Relaxed structures from a DFT study of the aqueous cleavage of the Si-O bond of SiF3-OSO2OH (a cluster model of SiO2 in sulfuric acid) by OH⁻; 3 further explicit waters

They can include metastable forms and fragments. Learned potentials proposed many of the starting structures.

The reactants' complex (3 F, 8 H, 8 O, 1 S and 1 Si atoms, charge -1, singlet), relaxed in B3LYP-D4 in a continuum of water:
21
pbc="F F F"
O 0.469 3.397 1.203
S 0.596 2.102 0.574
O 1.793 1.365 0.925
O 0.263 2.085 -0.841
O -0.584 1.179 1.274
Si -2.173 1.067 1.057
F -2.806 0.062 2.097
F -2.834 2.477 1.39
F -2.672 0.755 -0.408
O -0.177 -0.472 -2.106
O -1.106 -1.456 0.321
O 1.564 -1.5 0.997
O 2.159 -1.859 -1.7
H 0.001 0.439 -1.801
H -0.623 -0.886 -1.331
H -1.538 -2.313 0.452
H -0.186 -1.559 0.672
H 2.919 -1.335 -1.994
H 1.875 -1.691 0.08
H 1.697 -0.536 1.085
H 1.363 -1.323 -1.948

The products' complex (3 F, 8 H, 8 O, 1 S and 1 Si atoms, charge -1, singlet), relaxed in B3LYP-D4 in a continuum of water:
21
pbc="F F F"
O -1.861 0.513 -1.051
S -1.882 1.727 -0.211
O -2.974 2.624 -0.534
O -1.787 1.404 1.214
O -0.583 2.55 -0.591
Si 2.223 -0.204 -0.348
F 3.614 -0.134 0.516
F 3.133 -0.482 -1.764
F 1.328 0.064 1.048
O -1.66 -1.154 2.267
O -1.082 -1.789 -0.132
O 1.592 1.209 -1
O 1.453 -1.694 -0.525
H -0.067 -1.805 -0.265
H -0.926 -1.226 2.898
H -1.715 -0.197 2.035
H -1.265 -1.67 0.877
H 1.891 1.41 -1.9
H 1.721 -2.2 -1.308
H -1.4 -0.916 -0.54
H 0.248 1.971 -0.684

An intermediate (3 F, 8 H, 8 O, 1 S and 1 Si atoms, charge -1, singlet), relaxed in B3LYP-D4 in a continuum of water:
21
pbc="F F F"
O -2.182 -1.408 0.12
S -2.015 0.009 -0.237
O -2.99 0.465 -1.219
O -1.985 0.867 0.96
O -0.597 0.067 -0.869
Si 0.241 1.201 -1.947
F -0.47 0.52 -3.246
F -0.531 2.476 -1.288
F 1.11 2.24 -2.956
O 0.18 -2.67 0.663
O 1.726 -0.657 0.972
O 0.329 0.955 2.367
O 1.657 0.579 -1.309
H 2.475 0.954 -1.669
H 0.076 -3.197 1.471
H 1.137 -1.497 0.866
H 1.198 -0.016 1.588
H 0.158 0.647 3.271
H -0.55 0.934 1.906
H 1.745 -0.202 0.065
H -0.71 -2.269 0.49

An intermediate (3 F, 8 H, 8 O, 1 S and 1 Si atoms, charge -1, singlet), relaxed in B3LYP-D4 in a continuum of water:
21
pbc="F F F"
O 1.593 2.387 1.865
S 1.042 1.089 1.53
O -0.189 0.765 2.25
O 2.026 0.011 1.564
O 0.627 1.127 -0.02
Si -0.646 1.829 -0.852
F -0.268 2.841 -2.065
F -2.151 1.295 -0.569
F -0.854 3.098 0.195
O 2.015 -2.011 -0.34
O -1.646 -1.457 1.383
O -0.563 -1.763 -1.078
O -0.535 0.475 -2.073
H 2.056 -1.321 0.36
H 2.233 -2.841 0.111
H -2.582 -1.205 1.378
H -1.172 -0.671 1.738
H -1.028 -1.682 -0.201
H 0.388 -1.939 -0.837
H -0.557 -0.549 -1.646
H 0.214 0.52 -2.691
